Relaxed structures: ZnS0.0625Se0.9375/Zn0.9375Mg0.0625S on Zn0.4375Mg0.5625S(110)

Each layer is strained to the substrate's lattice, and an alloy is one quasirandom cell.

Bulk ZnS0.0625Se0.9375, strained in its (110) plane (ZnS0.0625Se0.9375), relaxed in r2SCAN+rVV10:
{"group": "Pmm2", "cell": {"a": 7.815, "b": 8.079, "c": 11.052}, "sites": [["S", "1b", 0, 0.5, 0.8763], ["Se", "1a", 0, 0, 0.3765], ["Se", "1a", 0, 0, 0.8773], ["Se", "1b", 0, 0.5, 0.3763], ["Se", "1c", 0.5, 0, 0.3772], ["Se", "1c", 0.5, 0, 0.8763], ["Se", "1d", 0.5, 0.5, 0.377], ["Se", "1d", 0.5, 0.5, 0.8759], ["Se", "4i", 0.2483, 0.2509, 0.1249], ["Se", "4i", 0.2486, 0.2516, 0.6283], ["Zn", "2e", 0.2492, 0, 0.7482], ["Zn", "2e", 0.2496, 0, 0.2473], ["Zn", "2f", 0.242, 0.5, 0.7533], ["Zn", "2f", 0.2504, 0.5, 0.248], ["Zn", "2g", 0, 0.25, 0.4982], ["Zn", "2g", 0, 0.2578, 0.9933], ["Zn", "2h", 0.5, 0.2503, 0.9981], ["Zn", "2h", 0.5, 0.2508, 0.5005]]}

Bulk Zn0.9375Mg0.0625S, strained in its (110) plane (Zn0.9375Mg0.0625S), relaxed in r2SCAN+rVV10:
{"group": "Pm", "cell": {"a": 7.483, "b": 7.815, "c": 11.052, "beta": 90.0}, "sites": [["Mg", "1b", 0.8744, 0.5, 0.7471], ["S", "1a", 0.125, 0, 0.8769], ["S", "1a", 0.1261, 0, 0.3752], ["S", "1a", 0.624, 0, 0.3752], ["S", "1a", 0.6252, 0, 0.8769], ["S", "1b", 0.1253, 0.5, 0.3765], ["S", "1b", 0.1306, 0.5, 0.8818], ["S", "1b", 0.6188, 0.5, 0.882], ["S", "1b", 0.6249, 0.5, 0.3765], ["S", "2c", 0.375, 0.2491, 0.1282], ["S", "2c", 0.3751, 0.2505, 0.6268], ["S", "2c", 0.875, 0.2423, 0.6217], ["S", "2c", 0.8751, 0.2497, 0.1271], ["Zn", "1a", 0.375, 0, 0.2478], ["Zn", "1a", 0.3751, 0, 0.7481], ["Zn", "1a", 0.8751, 0, 0.7478], ["Zn", "1a", 0.8751, 0, 0.2481], ["Zn", "1b", 0.3748, 0.5, 0.7497], ["Zn", "1b", 0.3751, 0.5, 0.2481], ["Zn", "1b", 0.8751, 0.5, 0.2481], ["Zn", "2c", 0.1262, 0.2489, 0], ["Zn", "2c", 0.1266, 0.2487, 0.4966], ["Zn", "2c", 0.6235, 0.2486, 0.4966], ["Zn", "2c", 0.6239, 0.2488, 0.0001]]}

A superlattice of the two layers (2 Mg, 34 S, 30 Se and 62 Zn atoms), relaxed in r2SCAN:
128
Lattice="7.8149 0 0 0 11.052 0 0 0 31.1253" pbc="T T T"
Zn 3.899 0.081 0.99
Se 1.943 4.097 1.032
Se 5.868 4.12 1.018
Zn 3.894 5.54 1
Zn 0.01 5.558 0.984
Se 1.941 9.698 1.008
Zn 0.01 0.134 1.065
Se 5.876 9.741 1.076
S 0.002 1.393 3.042
Se 3.904 1.392 3.035
Zn 5.92 2.748 3.036
Se -0.001 6.905 3.015
Se 3.908 6.907 3.018
Zn 1.954 8.334 3.024
Zn 1.894 2.746 3.05
Zn 5.861 8.336 3.053
Zn 3.907 0.029 5.046
Zn 0.001 0.085 4.986
Se 1.948 4.133 5.049
Se 5.867 4.129 5.042
Zn -0.001 5.56 5.043
Zn 3.908 5.552 5.039
Se 1.94 9.683 5.042
Se 5.876 9.686 5.063
Se 0.001 1.369 7.068
Se 3.907 1.376 7.069
Zn 1.95 2.793 7.073
Zn 5.865 2.792 7.07
Se 0 6.902 7.069
Se 3.907 6.906 7.069
Zn 1.948 8.333 7.07
Zn 5.867 8.331 7.08
Zn 3.907 0.028 9.091
Zn 0 0.085 9.15
Se 1.947 4.122 9.107
Se 5.868 4.121 9.105
Zn 3.907 5.543 9.093
Zn 0 5.553 9.088
Se 1.939 9.682 9.101
Se 5.875 9.684 9.104
S 0 1.385 11.099
Se 3.907 1.383 11.108
Zn 1.895 2.74 11.115
Zn 5.92 2.741 11.116
Se 0 6.903 11.109
Se 3.907 6.906 11.104
Zn 1.954 8.325 11.117
Zn 5.861 8.324 11.114
Zn 3.906 0.041 13.129
Zn 0.001 0.097 13.051
Se 1.946 4.123 13.128
Se 5.869 4.123 13.131
Zn 3.907 5.548 13.116
Zn 0.001 5.562 13.132
Se 1.939 9.689 13.133
Se 5.876 9.692 13.125
Se 0.001 1.382 15.131
Se 3.905 6.911 15.139
Se 3.907 1.384 15.161
Zn 1.953 2.824 15.188
Zn 5.863 2.822 15.193
Se 0.003 6.908 15.159
Zn 5.864 8.344 15.156
Zn 1.951 8.359 15.183
S 1.955 4.164 17.097
S 5.86 4.159 17.105
Zn 0 5.474 17.137
Zn 3.908 5.481 17.126
S 1.954 9.677 17.108
S 5.861 9.672 17.073
Zn 3.911 10.993 17.129
Zn 7.812 10.994 17.108
S 0.003 1.392 18.95
Zn 1.954 2.722 18.942
Zn 5.862 8.258 18.932
S 3.905 1.394 18.963
Zn 5.861 2.725 18.958
S -0.001 6.915 18.98
S 3.908 6.915 18.976
Zn 1.954 8.253 18.971
S 1.954 4.125 20.815
S 5.862 4.145 20.829
Zn 0.012 5.47 20.83
Zn 3.896 5.47 20.828
S 1.953 9.681 20.837
S 5.862 9.722 20.766
Zn 0.006 11.035 20.824
Zn 3.902 11.033 20.829
S 0 1.388 22.706
S 3.907 1.389 22.707
Zn 1.954 2.729 22.699
Zn 5.861 2.732 22.703
S 0.057 6.861 22.707
S 3.85 6.86 22.707
Mg 5.862 8.243 22.689
Zn 1.954 8.255 22.704
S 1.954 4.132 24.578
S 5.862 4.15 24.574
Zn 0.012 5.476 24.588
Zn 3.896 5.476 24.589
S 1.954 9.679 24.573
S 5.862 9.721 24.609
Zn 0.006 11.034 24.588
Zn 3.902 11.032 24.585
S 3.903 1.396 26.449
Zn 1.954 2.723 26.44
Zn 5.862 2.729 26.439
Zn 1.954 8.256 26.441
Zn 5.862 8.264 26.439
S 0.005 1.393 26.461
S 3.909 6.909 26.455
S 7.814 6.909 26.452
S 1.954 4.129 28.304
S 5.86 4.145 28.309
Zn 0.01 5.464 28.31
Zn 3.896 5.469 28.319
S 1.955 9.674 28.313
S 5.861 9.717 28.274
Zn 0.007 11.025 28.331
Zn 3.903 11.026 28.314
S 0 1.385 30.207
S 3.908 1.388 30.179
Zn 1.952 2.7 30.157
Zn 5.863 2.704 30.154
S 0.057 6.858 30.184
S 3.847 6.857 30.202
Zn 1.951 8.237 30.163
Mg 5.861 8.222 30.173
